Relaxed structures: Fd-3m PrMg2(111) on Pm-3m LaZn(111)

3 cells of PrMg2(111) on 4 of LaZn(111), with [11-2] along [10-1]; the film is strained by −0.7% and −0.7% in the plane and +0.6% along its normal. The learned potential PET-MAD placed the film on the substrate, for up to three pairs of terminations. DFT then relaxed up to 6 Å on each side of the interface, with the rest of the substrate held and the rest of the film rigid, and the same atoms of each slab alone.

The interface (24 La, 36 Mg, 18 Pr and 24 Zn atoms), relaxed in r2SCAN+rVV10:
102
Lattice="10.5681 0 0 -5.2841 9.1523 0 0 0 40.32" pbc="T T F"
La 2.635 4.564 7.085
La 7.92 4.564 7.085
La -0.007 9.14 7.085
La 5.277 9.14 7.085
Zn -0.006 3.041 7.979
Zn 5.278 3.041 7.979
Zn -2.648 7.617 7.979
Zn 2.636 7.617 7.979
La 2.64 1.522 9.094
La 7.924 1.522 9.094
La -0.002 6.099 9.094
La 5.282 6.099 9.094
Zn 5.281 -0.001 10.119
Zn 10.565 -0.001 10.119
Zn 2.639 4.576 10.119
Zn 7.923 4.576 10.119
La -0.007 3.049 11.223
La 5.277 3.049 11.223
La -2.649 7.625 11.223
La 2.635 7.625 11.223
Zn 2.642 1.525 12.272
Zn 7.926 1.525 12.272
Zn 0 6.101 12.272
Zn 5.284 6.101 12.272
La 0 0 13.35
La 5.284 0 13.35
La -2.642 4.576 13.35
La 2.642 4.576 13.35
Zn -0.035 3.026 14.381
Zn 5.183 3.1 14.363
Zn 2.651 7.699 14.392
Zn -2.402 7.492 14.815
La 2.543 1.451 15.301
La 5.304 6.219 15.277
La 7.835 1.601 15.409
La 0.215 5.99 15.543
Zn 10.439 0.047 16.568
Zn -2.599 4.956 16.636
Zn -0.292 8.948 16.648
Zn 3.018 4.369 16.672
La 5.791 2.779 17.361
La -0.039 3.04 17.637
La 2.62 7.652 17.646
La -3.005 7.867 18.049
Zn 3.024 1.996 18.217
Zn 5.113 5.59 18.195
Zn 8.011 1.461 18.985
Zn 2.397 4.684 19.145
Mg -0.267 6.221 19.69
Mg 4.941 0.335 19.782
Mg 7.51 4.731 19.83
Mg 10.178 0.182 20.091
Mg 4.678 3.432 20.422
Mg 2.085 1.766 20.602
Mg 4.806 6.405 20.61
Mg -0.49 3.234 20.756
Mg 2.071 7.959 20.78
Pr -2.89 7.82 21.996
Pr 7.403 1.849 22.074
Pr 2.094 4.885 22.254
Mg -1.39 4.907 22.845
Mg 4 1.766 22.85
Mg 4.029 7.967 22.933
Pr 0.476 1.726 23.64
Pr 5.717 4.844 23.573
Pr 0.415 7.918 23.677
Mg 3.091 0.277 25.391
Mg 8.377 0.278 25.398
Mg 5.731 1.801 25.395
Mg 3.093 3.329 25.398
Mg 8.376 3.328 25.391
Mg 0.447 4.852 25.395
Mg -2.192 6.379 25.398
Mg 3.091 6.379 25.391
Mg 5.731 7.903 25.395
Pr 0.448 1.801 27.295
Pr 5.732 4.852 27.295
Pr 0.447 7.903 27.295
Mg 7.493 1.806 27.918
Mg 2.209 4.857 27.918
Mg -3.075 7.908 27.918
Pr 3.974 1.803 28.536
Pr -1.31 4.854 28.536
Pr 3.974 7.904 28.536
Mg 6.617 0.276 30.45
Mg 9.256 1.8 30.45
Mg 1.333 3.326 30.45
Mg 3.972 4.851 30.45
Mg 6.617 6.377 30.45
Mg -1.312 7.902 30.45
Mg 1.33 0.276 30.455
Mg 6.614 3.327 30.455
Mg 1.33 6.378 30.455
Pr 3.974 1.803 32.318
Pr -1.31 4.854 32.318
Pr 3.974 7.904 32.318
Mg 0.446 1.801 33.083
Mg 5.73 4.852 33.083
Mg 0.446 7.903 33.083
Pr 7.494 1.794 33.413
Pr 2.21 4.845 33.413
Pr -3.074 7.896 33.413

The strained slab of Fd-3m PrMg2(111) alone (36 Mg and 18 Pr atoms), relaxed in r2SCAN+rVV10:
54
Lattice="10.5681 0 0 -5.2841 9.1523 0 0 0 26.88" pbc="T T F"
Mg 4.786 0.307 6.924
Mg 10.07 0.282 6.912
Mg 2.167 1.819 6.924
Mg 4.786 3.333 6.912
Mg -0.498 3.357 6.924
Mg 7.451 4.87 6.924
Mg -0.498 6.383 6.912
Mg 4.786 6.408 6.924
Mg 2.167 7.921 6.924
Pr 7.441 1.829 8.851
Pr 2.157 4.88 8.851
Pr -3.127 7.931 8.851
Mg 3.918 1.825 9.412
Mg -1.366 4.876 9.412
Mg 3.918 7.927 9.412
Pr 0.394 1.818 9.914
Pr 5.678 4.869 9.914
Pr 0.394 7.92 9.914
Mg 3.042 0.3 11.919
Mg 8.327 0.3 11.927
Mg 5.681 1.824 11.923
Mg 3.043 3.351 11.927
Mg 8.326 3.35 11.919
Mg 0.397 4.875 11.923
Mg -2.241 6.402 11.927
Mg 3.042 6.401 11.919
Mg 5.681 7.926 11.923
Pr 0.398 1.824 13.823
Pr 5.682 4.874 13.823
Pr 0.398 7.925 13.823
Mg 7.443 1.829 14.446
Mg 2.159 4.88 14.446
Mg -3.125 7.93 14.446
Pr 3.924 1.825 15.064
Pr -1.36 4.876 15.064
Pr 3.924 7.927 15.064
Mg 1.28 0.299 16.983
Mg 6.568 0.298 16.978
Mg 9.207 1.823 16.978
Mg 1.284 3.349 16.978
Mg 6.564 3.349 16.983
Mg 3.923 4.874 16.978
Mg 1.28 6.4 16.983
Mg 6.568 6.4 16.978
Mg -1.361 7.924 16.978
Pr 3.925 1.825 18.847
Pr -1.36 4.876 18.847
Pr 3.925 7.927 18.847
Mg 0.396 1.824 19.611
Mg 5.68 4.874 19.611
Mg 0.396 7.925 19.611
Pr 7.444 1.817 19.941
Pr 2.16 4.867 19.941
Pr -3.124 7.918 19.941

The interface (24 La, 36 Mg, 18 Pr and 24 Zn atoms), relaxed in r2SCAN+rVV10:
102
Lattice="10.5681 0 0 -5.2841 9.1523 0 0 0 40.32" pbc="T T F"
La 2.635 4.564 7.167
La 7.92 4.564 7.167
La -0.007 9.14 7.167
La 5.277 9.14 7.167
Zn -0.006 3.041 8.061
Zn 5.278 3.041 8.061
Zn -2.648 7.617 8.061
Zn 2.636 7.617 8.061
La 2.64 1.522 9.176
La 7.924 1.522 9.176
La -0.002 6.099 9.176
La 5.282 6.099 9.176
Zn 5.281 -0.001 10.201
Zn 10.565 -0.001 10.201
Zn 2.639 4.576 10.201
Zn 7.923 4.576 10.201
La -0.007 3.049 11.305
La 5.277 3.049 11.305
La -2.649 7.625 11.305
La 2.635 7.625 11.305
Zn 2.642 1.525 12.354
Zn 7.926 1.525 12.354
Zn 0 6.101 12.354
Zn 5.284 6.101 12.354
La 0 0 13.432
La 5.284 0 13.432
La -2.642 4.576 13.432
La 2.642 4.576 13.432
Zn -0.071 3.107 14.476
Zn 5.235 3.075 14.54
Zn 2.831 7.502 14.476
Zn -2.574 7.651 14.486
La 7.912 1.452 15.441
La 0.04 6.158 15.514
La 2.541 1.495 15.555
La 5.525 6.119 15.74
Zn 2.833 4.679 16.418
Zn 5.103 0.243 16.62
Zn -2.28 4.357 16.688
Zn 5.093 9.095 16.744
La 2.282 7.898 17.535
La 0.494 3.017 17.559
La 5.651 3.121 17.691
La -2.122 7.301 17.788
Zn 8.655 1.464 18.638
Zn 1.259 0.221 18.732
Zn 3.29 4.96 18.78
Zn 0.708 5.715 18.795
Pr 3.577 1.721 19.937
Pr -1.842 4.543 20.033
Pr 4.202 7.737 19.963
Mg 0.191 7.82 20.521
Mg 0.125 1.774 20.715
Mg 5.395 4.706 20.658
Pr 7.181 1.611 21.301
Pr 1.896 4.817 21.461
Pr -3.258 7.873 21.462
Mg 4.622 0.192 23.158
Mg 9.891 0.178 23.199
Mg 1.953 1.736 23.191
Mg -0.738 3.235 23.208
Mg 4.577 3.226 23.208
Mg 7.217 4.758 23.199
Mg -0.696 6.293 23.195
Mg 4.624 6.306 23.194
Mg 1.962 7.834 23.153
Pr 7.242 1.74 25.111
Pr 1.949 4.791 25.104
Pr -3.303 7.833 25.112
Mg 3.71 1.709 25.705
Mg -1.574 4.76 25.705
Mg 3.71 7.811 25.705
Pr 0.191 1.706 26.323
Pr 5.475 4.756 26.323
Pr 0.191 7.807 26.323
Mg 2.831 0.18 28.224
Mg 8.117 0.181 28.232
Mg 5.471 1.704 28.229
Mg 2.833 3.232 28.232
Mg 8.116 3.231 28.224
Mg 0.187 4.755 28.229
Mg -2.451 6.282 28.232
Mg 2.831 6.281 28.224
Mg 5.471 7.806 28.229
Pr 0.183 1.708 30.186
Pr 5.467 4.759 30.186
Pr 0.183 7.81 30.186
Mg 7.231 1.706 30.733
Mg 1.946 4.756 30.733
Mg -3.337 7.807 30.733
Pr 3.705 1.7 31.377
Pr -1.579 4.751 31.377
Pr 3.706 7.802 31.377
Mg 1.063 0.166 33.215
Mg 6.359 0.184 33.213
Mg 8.981 1.706 33.216
Mg 1.075 3.235 33.213
Mg 6.347 3.217 33.215
Mg 3.697 4.756 33.216
Mg 1.063 6.268 33.215
Mg 6.359 6.285 33.213
Mg -1.587 7.807 33.216

The strained slab of Fd-3m PrMg2(111) alone (36 Mg and 18 Pr atoms), relaxed in r2SCAN+rVV10:
54
Lattice="10.5681 0 0 -5.2841 9.1523 0 0 0 26.88" pbc="T T F"
Pr 3.747 1.75 6.946
Pr -1.529 4.8 6.946
Pr 3.751 7.856 6.945
Mg 0.214 1.726 7.288
Mg 5.498 4.776 7.287
Mg 0.213 7.828 7.287
Pr 7.268 1.734 8.07
Pr 1.978 4.785 8.069
Pr -3.302 7.839 8.071
Mg 4.63 0.22 9.89
Mg 9.911 0.215 9.893
Mg 1.986 1.747 9.89
Mg -0.653 3.271 9.891
Mg 4.626 3.267 9.892
Mg 7.27 4.798 9.889
Mg -0.657 6.317 9.892
Mg 4.631 6.322 9.889
Mg 1.986 7.849 9.89
Pr 7.283 1.764 11.819
Pr 1.998 4.814 11.818
Pr -3.285 7.866 11.819
Mg 3.742 1.734 12.429
Mg -1.543 4.784 12.429
Mg 3.742 7.835 12.429
Pr 0.223 1.73 13.048
Pr 5.506 4.781 13.048
Pr 0.223 7.831 13.048
Mg 2.863 0.204 14.949
Mg 8.147 3.255 14.949
Mg 2.863 6.306 14.949
Mg 8.148 0.205 14.957
Mg 5.502 1.729 14.953
Mg 2.864 3.256 14.957
Mg 0.218 4.779 14.953
Mg -2.42 6.307 14.957
Mg 5.502 7.83 14.953
Pr 0.214 1.733 16.911
Pr 5.498 4.783 16.911
Pr 0.214 7.834 16.911
Mg 7.262 1.73 17.458
Mg 1.978 4.781 17.458
Mg -3.306 7.831 17.458
Pr 3.737 1.725 18.102
Pr -1.547 4.776 18.102
Pr 3.737 7.826 18.102
Mg 1.094 0.191 19.94
Mg 6.39 0.208 19.938
Mg 9.013 1.73 19.941
Mg 6.378 3.241 19.94
Mg 1.106 3.259 19.938
Mg 3.729 4.781 19.941
Mg 1.094 6.292 19.94
Mg 6.39 6.31 19.938
Mg -1.555 7.831 19.941

The interface (24 La, 36 Mg, 18 Pr and 24 Zn atoms), relaxed in r2SCAN+rVV10:
102
Lattice="10.5681 0 0 -5.2841 9.1523 0 0 0 40.32" pbc="T T F"
Zn -0.006 3.044 7.062
Zn 5.278 3.044 7.062
Zn -2.648 7.62 7.062
Zn 2.636 7.62 7.062
La 2.636 1.517 7.615
La 7.92 1.517 7.615
La -0.006 6.093 7.615
La 5.278 6.093 7.615
Zn 2.635 4.568 8.658
Zn 7.92 4.568 8.658
Zn -0.007 9.145 8.658
Zn 5.277 9.145 8.658
La -0.006 3.049 9.964
La 5.278 3.049 9.964
La -2.648 7.625 9.964
La 2.636 7.625 9.964
Zn 2.642 1.527 10.878
Zn 7.926 1.527 10.878
Zn 0 6.103 10.878
Zn 5.284 6.103 10.878
La 0 0 11.998
La 5.284 0 11.998
La -2.642 4.576 11.998
La 2.642 4.576 11.998
Zn 0 3.051 13.077
Zn 5.284 3.051 13.077
Zn -2.642 7.627 13.077
Zn 2.642 7.627 13.077
La 7.923 1.518 14.079
La 2.663 1.508 14.237
La 5.303 6.133 14.235
La -0.044 6.1 14.254
Zn 2.636 4.599 14.874
Zn 0.191 0.036 15.295
Zn 7.819 4.714 15.293
Zn -0.075 8.965 15.295
La 5.545 2.714 16.091
La -0.366 3.009 16.133
La 2.814 7.976 16.12
La -2.675 7.637 16.709
La 2.681 4.555 17.706
Zn 7.937 1.495 17.814
Zn 3.946 1.28 18.08
Zn -0.866 5.133 18.052
Zn 4.865 7.304 18.08
La 6.448 4.646 18.34
La 0.66 7.803 18.331
La 0.849 1.215 18.379
Mg 6.145 1.574 20.106
Mg -1.684 3.017 20.097
Mg 3.479 9.063 20.088
Mg 3.554 2.971 20.407
Mg 0.817 4.56 20.372
Mg -1.762 6.111 20.397
Mg 3.568 6.124 20.395
Mg -4.374 7.599 20.404
Mg -1.777 9.115 20.408
Pr 0.875 1.531 22.129
Pr 6.163 4.546 22.13
Pr 0.91 7.599 22.13
Mg 7.929 1.494 22.693
Mg 2.636 4.548 22.815
Mg -2.635 7.599 22.847
Pr 4.427 1.491 23.492
Pr -0.905 4.502 23.478
Pr 4.379 7.6 23.475
Mg 9.685 1.493 25.308
Mg 1.762 3.019 25.303
Mg 7.047 3.02 25.311
Mg 4.401 4.544 25.308
Mg 1.763 6.071 25.311
Mg 7.046 6.07 25.303
Mg -0.883 7.595 25.308
Mg -3.521 9.122 25.311
Mg 1.762 9.121 25.303
Pr 4.402 1.493 27.208
Pr -0.882 4.544 27.208
Pr 4.402 7.594 27.208
Mg 0.879 1.498 27.831
Mg 6.163 4.549 27.831
Mg 0.879 7.6 27.831
Pr 7.928 1.494 28.449
Pr 2.644 4.545 28.449
Pr -2.64 7.596 28.449
Mg 2.643 1.492 30.363
Mg 0.001 3.019 30.368
Mg 5.288 3.018 30.362
Mg 7.927 4.543 30.363
Mg 0.004 6.069 30.362
Mg 5.285 6.069 30.368
Mg 2.643 7.594 30.363
Mg 0.001 9.12 30.368
Mg 5.288 9.12 30.362
Pr 7.929 1.495 32.231
Pr 2.644 4.545 32.231
Pr -2.639 7.596 32.231
Mg 4.4 1.493 32.995
Mg -0.884 4.544 32.995
Mg 4.4 7.594 32.995
Pr 0.88 1.486 33.326
Pr 6.164 4.537 33.326
Pr 0.88 7.588 33.326
